Relaxed point defects in ZnTi4N3 (P63/mmc)

Each is one defect in a periodic cell, named by the atoms that it adds and removes. Nearby atoms may have rearranged, and its site needn't be the most stable one. Unless it was free, the lattice is the bulk crystal's, which may come from another functional.

One interstitial Cl atom (ClN42Ti56Zn14, net moment 0.9 μB), relaxed in r2SCAN with the lattice free:
113
Lattice="7.4914 -2.593 -0.0072 1.4928 -7.7948 -0.0198 0.0021 -0.0585 -23.2365" pbc="T T T"
N 4.474 -7.854 -23.249
N 7.464 -7.852 -23.242
N 2.98 -5.261 -23.234
N 5.977 -5.255 -23.24
N 1.479 -2.659 -23.227
N 4.477 -2.657 -23.232
N 7.474 -2.654 -23.233
Ti 5.971 -8.724 -21.999
Ti 1.479 -6.127 -21.982
Ti 4.475 -6.127 -21.989
Ti 7.471 -6.124 -21.986
Ti 2.978 -3.527 -21.978
Ti 5.977 -3.525 -21.984
Ti 1.48 -0.93 -21.974
N 7.47 -9.591 -20.786
N 2.976 -6.998 -20.779
N 5.972 -6.995 -20.781
N 1.479 -4.399 -20.771
N 4.477 -4.397 -20.773
N 7.474 -4.394 -20.772
N 2.979 -1.799 -20.766
Ti 4.474 -7.864 -19.669
Ti 7.47 -7.862 -19.67
Ti 2.978 -5.269 -19.664
Ti 5.974 -5.264 -19.663
Ti 1.481 -2.67 -19.655
Ti 4.479 -2.667 -19.657
Ti 7.475 -2.665 -19.655
Zn 5.97 -8.741 -17.465
Zn 1.476 -6.14 -17.458
Zn 4.48 -6.137 -17.459
Zn 7.468 -6.136 -17.459
Zn 2.994 -3.543 -17.452
Zn 5.972 -3.536 -17.453
Zn 1.491 -0.942 -17.446
Ti 4.476 -7.873 -15.257
Ti 7.471 -7.872 -15.256
Ti 5.975 -5.273 -15.25
Ti 2.978 -5.278 -15.25
Ti 1.483 -2.681 -15.245
Ti 4.48 -2.678 -15.243
Ti 7.476 -2.677 -15.245
N 7.472 -9.608 -14.152
N 2.977 -7.013 -14.144
N 5.974 -7.01 -14.144
N 1.481 -4.416 -14.139
N 4.478 -4.413 -14.138
N 7.475 -4.41 -14.138
N 2.98 -1.815 -14.133
Ti 5.972 -8.746 -12.934
Ti 1.479 -6.149 -12.933
Ti 4.479 -6.149 -12.927
Ti 7.474 -6.147 -12.938
Ti 2.979 -3.55 -12.922
Ti 5.978 -3.547 -12.917
Ti 1.481 -0.954 -12.919
N 4.475 -7.885 -11.677
N 7.467 -7.879 -11.684
N 2.98 -5.289 -11.673
N 5.976 -5.283 -11.674
N 1.483 -2.69 -11.67
N 4.478 -2.688 -11.663
N 7.478 -2.682 -11.669
Ti 7.475 -9.616 -10.44
Ti 2.976 -7.031 -10.445
Ti 5.97 -7.006 -10.428
Ti 1.479 -4.438 -10.439
Ti 4.467 -4.426 -10.422
Ti 7.476 -4.428 -10.437
Ti 2.988 -1.814 -10.422
N 5.982 -8.756 -9.234
N 1.463 -6.17 -9.226
N 4.477 -6.16 -9.204
N 7.462 -6.14 -9.229
N 2.988 -3.57 -9.222
N 5.969 -3.545 -9.234
N 1.495 -0.967 -9.207
Ti 4.504 -7.897 -8.065
Ti 7.451 -7.846 -8.12
Ti 2.952 -5.325 -8.104
Ti 5.987 -5.228 -8.071
Ti 1.5 -2.738 -8.131
Ti 4.477 -2.695 -8.068
Ti 7.491 -2.704 -8.103
Cl 2.932 -7.14 -6.353
Zn 6.645 -8.927 -5.835
Zn 6.05 -6.636 -5.832
Zn 7.792 -4.794 -5.834
Zn 4.118 -4.587 -5.807
Zn 1.424 -4.47 -5.818
Zn 6.035 -3.277 -5.836
Zn 2.87 -2.179 -5.824
Ti 8.974 -10.388 -3.613
Ti 4.499 -7.805 -3.643
Ti 7.468 -7.754 -3.578
Ti 5.951 -5.153 -3.621
Ti 4.48 -2.598 -3.581
Ti 2.95 -5.183 -3.51
Ti 1.498 -2.609 -3.527
N 5.962 -8.65 -2.467
N 1.46 -6.073 -2.452
N 4.469 -6.069 -2.465
N 7.457 -6.045 -2.455
N 1.484 -0.86 -2.46
N 2.982 -3.471 -2.426
N 5.991 -3.444 -2.445
Ti 7.473 -9.518 -1.263
Ti 2.97 -6.942 -1.25
Ti 5.961 -6.914 -1.268
Ti 7.473 -4.328 -1.252
Ti 1.471 -4.341 -1.224
Ti 4.479 -4.326 -1.239
Ti 2.975 -1.727 -1.241

One interstitial Co atom (CoN42Ti56Zn14, net moment 0.1 μB), relaxed in r2SCAN with the lattice free:
113
Lattice="-5.9916 -5.1898 0 -7.4918 2.5976 0 0 0 -23.1614" pbc="T T T"
Ti -8.97 -3.478 -21.921
Ti -5.974 -3.48 -21.926
Ti -10.467 -0.881 -21.919
Ti -7.472 -0.882 -21.915
Ti -4.477 -0.885 -21.918
Ti -1.48 -0.884 -21.919
Ti -5.975 1.712 -21.92
N -7.471 -4.344 -20.71
N -11.967 -1.747 -20.709
N -8.97 -1.748 -20.708
N -5.975 -1.749 -20.707
N -2.978 -1.749 -20.707
N -7.474 0.848 -20.706
N -4.476 0.846 -20.706
Ti -10.468 -2.613 -19.596
Ti -7.472 -2.615 -19.596
Ti -4.477 -2.614 -19.595
Ti -8.972 -0.019 -19.595
Ti -5.975 -0.018 -19.596
Ti -2.976 -0.02 -19.596
Ti -7.473 2.578 -19.595
Zn -8.972 -3.476 -17.387
Zn -5.975 -3.482 -17.387
Zn -10.479 -0.888 -17.387
Zn -7.475 -0.892 -17.387
Zn -4.474 -0.884 -17.387
Zn -1.474 -0.883 -17.387
Zn -5.972 1.72 -17.387
Ti -10.468 -2.613 -15.178
Ti -7.472 -2.615 -15.177
Ti -4.477 -2.614 -15.178
Ti -8.972 -0.019 -15.178
Ti -5.975 -0.018 -15.178
Ti -2.976 -0.02 -15.177
Ti -7.473 2.578 -15.178
N -7.471 -4.344 -14.063
N -11.967 -1.747 -14.064
N -8.97 -1.748 -14.065
N -5.975 -1.749 -14.066
N -2.978 -1.749 -14.066
N -7.474 0.848 -14.067
N -4.476 0.846 -14.067
Ti -8.97 -3.478 -12.852
Ti -10.467 -0.881 -12.854
Ti -7.472 -0.882 -12.859
Ti -4.477 -0.885 -12.855
Ti -1.48 -0.884 -12.855
Ti -5.975 1.712 -12.853
Ti -5.974 -3.48 -12.847
N -10.469 -2.614 -11.605
N -7.472 -2.615 -11.605
N -4.475 -2.616 -11.601
N -8.974 -0.016 -11.604
N -5.975 -0.018 -11.608
N -2.975 -0.021 -11.602
N -7.472 2.581 -11.602
Ti -8.963 -1.753 -10.36
Ti -5.976 -1.747 -10.358
Ti -2.994 -1.742 -10.353
Ti -4.472 0.843 -10.359
Ti -7.478 0.858 -10.372
Ti -7.468 -4.347 -10.339
Ti -11.954 -1.75 -10.347
N -8.956 -3.487 -9.16
N -5.972 -3.481 -9.153
N -7.486 -0.886 -9.164
N -5.963 1.714 -9.153
N -10.478 -0.883 -9.145
N -4.483 -0.889 -9.135
N -1.475 -0.865 -9.136
Ti -8.983 -0.004 -8.076
Ti -6.009 -0.026 -8.085
Ti -13.436 -2.606 -7.982
Ti -10.428 -2.633 -8.026
Ti -7.471 -2.619 -7.995
Ti -4.5 -2.626 -7.994
Ti -2.985 -0.023 -8.01
Co -6.536 -3.999 -5.806
Zn -8.812 -3.724 -5.806
Zn -11.677 -1.735 -5.806
Zn -2.896 -1.718 -5.806
Zn -5.978 -1.588 -5.806
Zn -8.975 -1.361 -5.806
Zn -7.624 0.896 -5.806
Zn -5.066 0.86 -5.806
Ti -13.436 -2.606 -3.629
Ti -10.428 -2.633 -3.586
Ti -7.471 -2.619 -3.617
Ti -4.5 -2.626 -3.618
Ti -2.985 -0.023 -3.601
Ti -8.983 -0.004 -3.536
Ti -6.009 -0.026 -3.527
N -8.956 -3.487 -2.452
N -5.972 -3.481 -2.459
N -10.478 -0.883 -2.467
N -4.483 -0.889 -2.477
N -1.475 -0.865 -2.476
N -5.963 1.714 -2.459
N -7.486 -0.886 -2.448
Ti -7.468 -4.347 -1.272
Ti -8.963 -1.753 -1.252
Ti -11.954 -1.75 -1.265
Ti -5.976 -1.747 -1.254
Ti -2.994 -1.742 -1.259
Ti -4.472 0.843 -1.252
Ti -7.478 0.858 -1.239
N -10.469 -2.614 -0.007
N -7.472 -2.615 -0.007
N -4.475 -2.616 -0.011
N -8.974 -0.016 -0.007
N -5.975 -0.018 -0.004
N -2.975 -0.021 -0.01
N -7.472 2.581 -0.01
